Relaxed structures: Fm-3m Li3Sb(110) on F-43m GaAs(110)

3 cells of Li3Sb(110) on 4 of GaAs(110), with [1-1-2] along [1-10]; the film is strained by +0.0% and +0.0% in the plane and +0.1% along its normal. The learned potential PET-MAD placed the film on the substrate, for up to three pairs of terminations. DFT then relaxed up to 6 Å on each side of the interface, with the rest of the substrate held and the rest of the film rigid, and the same atoms of each slab alone.

The interface (48 As, 48 Ga, 90 Li and 30 Sb atoms), relaxed in r2SCAN+rVV10:
216
Lattice="7.9899 0 0 0 11.2994 0 0 0 60.48" pbc="T T F"
As 3.987 1.229 7.618
As 7.982 1.229 7.618
As 3.987 6.878 7.618
As 7.982 6.878 7.618
Ga 1.99 2.421 8.287
Ga 5.985 2.421 8.287
Ga 1.99 8.071 8.287
Ga 5.985 8.071 8.287
Ga 3.994 0.015 9.772
Ga 7.989 0.015 9.772
Ga 3.994 5.665 9.772
Ga 7.989 5.665 9.772
As 1.995 4.246 9.872
As 5.99 4.246 9.872
As 1.995 9.896 9.872
As 5.99 9.896 9.872
As 3.994 1.387 11.838
As 7.989 1.387 11.838
As 3.994 7.037 11.838
As 7.989 7.037 11.838
Ga 1.997 2.811 11.869
Ga 5.992 2.811 11.869
Ga 1.997 8.46 11.869
Ga 5.992 8.46 11.869
Ga 0 0 13.851
Ga 3.995 0 13.851
As 1.998 4.237 13.851
As 5.992 4.237 13.851
Ga 0 5.65 13.851
Ga 3.995 5.65 13.851
As 1.998 9.887 13.851
As 5.992 9.887 13.851
As 0 1.412 15.849
As 3.995 1.412 15.849
Ga 1.998 2.825 15.849
Ga 5.992 2.825 15.849
As 0 7.062 15.849
As 3.995 7.062 15.849
Ga 1.998 8.475 15.849
Ga 5.992 8.475 15.849
Ga 0 0 17.846
Ga 3.995 0 17.846
As 1.998 4.237 17.846
As 5.992 4.237 17.846
Ga 0 5.65 17.846
Ga 3.995 5.65 17.846
As 1.998 9.887 17.846
As 5.992 9.887 17.846
As 0 1.412 19.843
As 3.995 1.412 19.843
Ga 1.998 2.825 19.843
Ga 5.992 2.825 19.843
As 0 7.062 19.843
As 3.995 7.062 19.843
Ga 1.998 8.475 19.843
Ga 5.992 8.475 19.843
Ga 0 0 21.841
Ga 3.995 0 21.841
As 1.998 4.237 21.841
As 5.992 4.237 21.841
Ga 0 5.65 21.841
Ga 3.995 5.65 21.841
As 1.998 9.887 21.841
As 5.992 9.887 21.841
As 0 1.412 23.838
As 3.995 1.412 23.838
Ga 1.998 2.825 23.838
Ga 5.992 2.825 23.838
As 0 7.062 23.838
As 3.995 7.062 23.838
Ga 1.998 8.475 23.838
Ga 5.992 8.475 23.838
As 2.005 4.284 25.768
Ga 7.981 5.666 25.819
As 5.971 9.848 25.849
Ga 7.963 11.249 25.816
Ga 3.998 11.284 25.823
As 5.993 4.243 25.855
Ga 4.013 5.689 25.877
As 1.997 9.873 25.859
Ga 1.96 2.736 27.613
As 3.976 1.382 27.805
As 7.962 1.365 27.791
Ga 5.967 2.794 27.836
As 0.016 7.153 27.814
As 3.989 7.073 27.939
Ga 5.969 8.507 27.916
Ga 2.051 8.556 27.941
Ga 7.949 5.26 29.242
As 1.922 3.972 29.655
Ga 3.837 5.446 29.783
As 5.99 10.113 29.804
Ga 0.172 0.07 29.863
Ga 3.928 0.344 30.048
As 5.944 4.134 29.958
As 2.092 9.831 30.013
Li 2.973 2.561 31.607
Li 0.604 4.131 31.922
Li 3.244 8.266 31.88
Li 5.738 6.017 31.985
Li 5.716 0.34 32.09
Sb 6.01 8.77 32.106
Li 0.533 9.878 32.182
Sb 0.365 1.373 32.263
Li 5.958 3.047 32.285
Sb 3.081 5.543 32.41
Li 0.576 7.111 32.372
Li 2.888 11.219 32.371
Sb 4.451 1.516 34.426
Li 1.925 3.397 34.359
Sb 7.179 5.256 34.386
Li 4.394 7.14 34.4
Li 4.514 9.986 34.418
Li 7.192 10.93 34.396
Li 7.132 2.424 34.548
Li 4.541 4.359 34.45
Li 7.23 8.093 34.547
Sb 1.867 9.062 34.493
Li 1.786 0.557 34.578
Li 1.783 6.27 34.614
Li 5.822 0.563 36.77
Sb 0.495 1.505 36.77
Li 3.159 2.446 36.77
Li 5.822 3.388 36.77
Li 0.495 4.329 36.77
Sb 3.159 5.271 36.77
Li 5.822 6.213 36.77
Li 0.495 7.154 36.77
Li 3.159 8.096 36.77
Sb 5.822 9.037 36.77
Li 0.495 9.979 36.77
Li 3.159 10.921 36.77
Li 1.827 0.563 39.08
Sb 4.49 1.505 39.08
Li 7.154 2.446 39.08
Li 1.827 3.388 39.08
Li 4.49 4.329 39.08
Sb 7.154 5.271 39.08
Li 1.827 6.213 39.08
Li 4.49 7.154 39.08
Li 7.154 8.096 39.08
Sb 1.827 9.037 39.08
Li 4.49 9.979 39.08
Li 7.154 10.921 39.08
Li 5.822 0.563 41.39
Sb 0.495 1.505 41.39
Li 3.159 2.446 41.39
Li 5.822 3.388 41.39
Li 0.495 4.329 41.39
Sb 3.159 5.271 41.39
Li 5.822 6.213 41.39
Li 0.495 7.154 41.39
Li 3.159 8.096 41.39
Sb 5.822 9.037 41.39
Li 0.495 9.979 41.39
Li 3.159 10.921 41.39
Li 1.827 0.563 43.7
Sb 4.49 1.505 43.7
Li 7.154 2.446 43.7
Li 1.827 3.388 43.7
Li 4.49 4.329 43.7
Sb 7.154 5.271 43.7
Li 1.827 6.213 43.7
Li 4.49 7.154 43.7
Li 7.154 8.096 43.7
Sb 1.827 9.037 43.7
Li 4.49 9.979 43.7
Li 7.154 10.921 43.7
Li 5.822 0.563 46.011
Sb 0.495 1.505 46.011
Li 3.159 2.446 46.011
Li 5.822 3.388 46.011
Li 0.495 4.329 46.011
Sb 3.159 5.271 46.011
Li 5.822 6.213 46.011
Li 0.495 7.154 46.011
Li 3.159 8.096 46.011
Sb 5.822 9.037 46.011
Li 0.495 9.979 46.011
Li 3.159 10.921 46.011
Li 1.827 0.563 48.321
Sb 4.49 1.505 48.321
Li 7.154 2.446 48.321
Li 1.827 3.388 48.321
Li 4.49 4.329 48.321
Sb 7.154 5.271 48.321
Li 1.827 6.213 48.321
Li 4.49 7.154 48.321
Li 7.154 8.096 48.321
Sb 1.827 9.037 48.321
Li 4.49 9.979 48.321
Li 7.154 10.921 48.321
Li 5.769 0.593 50.586
Li 3.205 2.407 50.585
Li 5.816 3.384 50.608
Li 0.442 4.359 50.586
Li 5.868 6.174 50.585
Li 0.489 7.151 50.608
Li 3.106 8.126 50.586
Li 0.541 9.94 50.585
Li 3.153 10.917 50.608
Sb 0.491 1.501 50.711
Sb 3.154 5.268 50.711
Sb 5.818 9.034 50.711
Li 1.825 3.383 52.611
Li 4.488 7.149 52.611
Li 7.151 10.916 52.611
Li 2.005 0.432 52.947
Sb 4.485 1.5 52.883
Li 6.968 2.57 52.95
Li 4.669 4.198 52.947
Sb 7.148 5.266 52.883
Li 1.641 6.336 52.95
Li 7.332 7.965 52.947
Sb 1.822 9.033 52.883
Li 4.305 10.103 52.95

The strained slab of Fm-3m Li3Sb(110) alone (90 Li and 30 Sb atoms), relaxed in r2SCAN+rVV10:
120
Lattice="7.9899 0 0 0 11.2994 0 0 0 34.56" pbc="T T F"
Li 5.986 0.428 6.848
Li 2.966 2.574 6.84
Li 0.661 4.195 6.844
Li 5.628 6.336 6.841
Li 3.326 7.968 6.847
Li 0.3 10.101 6.834
Sb 0.484 1.498 6.96
Sb 3.143 5.27 6.961
Sb 5.811 9.031 6.963
Li 5.811 3.381 7.221
Li 0.487 7.146 7.219
Li 3.127 10.93 7.221
Sb 4.476 1.503 9.114
Sb 7.142 5.266 9.114
Sb 1.813 9.036 9.115
Li 1.821 3.389 9.172
Li 4.425 4.367 9.25
Li 4.485 7.155 9.173
Li 4.531 9.941 9.247
Li 7.149 10.904 9.17
Li 1.759 0.601 9.255
Li 7.197 2.4 9.251
Li 1.87 6.174 9.252
Li 7.089 8.126 9.251
Li 5.808 0.557 11.517
Sb 0.481 1.499 11.517
Li 3.144 2.44 11.517
Li 5.808 3.382 11.517
Li 0.481 4.324 11.517
Sb 3.144 5.265 11.517
Li 5.808 6.207 11.517
Li 0.481 7.148 11.517
Li 3.144 8.09 11.517
Sb 5.808 9.032 11.517
Li 0.481 9.973 11.517
Li 3.144 10.915 11.517
Li 1.813 0.557 13.827
Sb 4.476 1.499 13.827
Li 7.14 2.44 13.827
Li 1.813 3.382 13.827
Li 4.476 4.324 13.827
Sb 7.14 5.265 13.827
Li 1.813 6.207 13.827
Li 4.476 7.148 13.827
Li 7.14 8.09 13.827
Sb 1.813 9.032 13.827
Li 4.476 9.973 13.827
Li 7.14 10.915 13.827
Li 5.808 0.557 16.138
Sb 0.481 1.499 16.138
Li 3.144 2.44 16.138
Li 5.808 3.382 16.138
Li 0.481 4.324 16.138
Sb 3.144 5.265 16.138
Li 5.808 6.207 16.138
Li 0.481 7.148 16.138
Li 3.144 8.09 16.138
Sb 5.808 9.032 16.138
Li 0.481 9.973 16.138
Li 3.144 10.915 16.138
Li 1.813 0.557 18.448
Sb 4.476 1.499 18.448
Li 7.14 2.44 18.448
Li 1.813 3.382 18.448
Li 4.476 4.324 18.448
Sb 7.14 5.265 18.448
Li 1.813 6.207 18.448
Li 4.476 7.148 18.448
Li 7.14 8.09 18.448
Sb 1.813 9.032 18.448
Li 4.476 9.973 18.448
Li 7.14 10.915 18.448
Li 5.808 0.557 20.758
Sb 0.481 1.499 20.758
Li 3.144 2.44 20.758
Li 5.808 3.382 20.758
Li 0.481 4.324 20.758
Sb 3.144 5.265 20.758
Li 5.808 6.207 20.758
Li 0.481 7.148 20.758
Li 3.144 8.09 20.758
Sb 5.808 9.032 20.758
Li 0.481 9.973 20.758
Li 3.144 10.915 20.758
Li 1.813 0.557 23.068
Sb 4.476 1.499 23.068
Li 7.14 2.44 23.068
Li 1.813 3.382 23.068
Li 4.476 4.324 23.068
Sb 7.14 5.265 23.068
Li 1.813 6.207 23.068
Li 4.476 7.148 23.068
Li 7.14 8.09 23.068
Sb 1.813 9.032 23.068
Li 4.476 9.973 23.068
Li 7.14 10.915 23.068
Li 5.755 0.587 25.333
Li 3.191 2.401 25.333
Li 0.428 4.353 25.333
Li 5.854 6.168 25.333
Li 3.092 8.12 25.333
Li 0.527 9.934 25.333
Li 5.802 3.378 25.355
Li 0.475 7.145 25.355
Li 3.139 10.911 25.355
Sb 0.477 1.495 25.458
Sb 3.14 5.262 25.458
Sb 5.804 9.028 25.458
Li 1.811 3.377 27.358
Li 4.474 7.144 27.358
Li 7.137 10.91 27.358
Sb 4.471 1.494 27.631
Sb 7.134 5.26 27.631
Sb 1.808 9.027 27.631
Li 1.991 0.426 27.694
Li 6.954 2.564 27.697
Li 4.655 4.192 27.694
Li 1.627 6.33 27.697
Li 7.318 7.959 27.694
Li 4.291 10.097 27.697
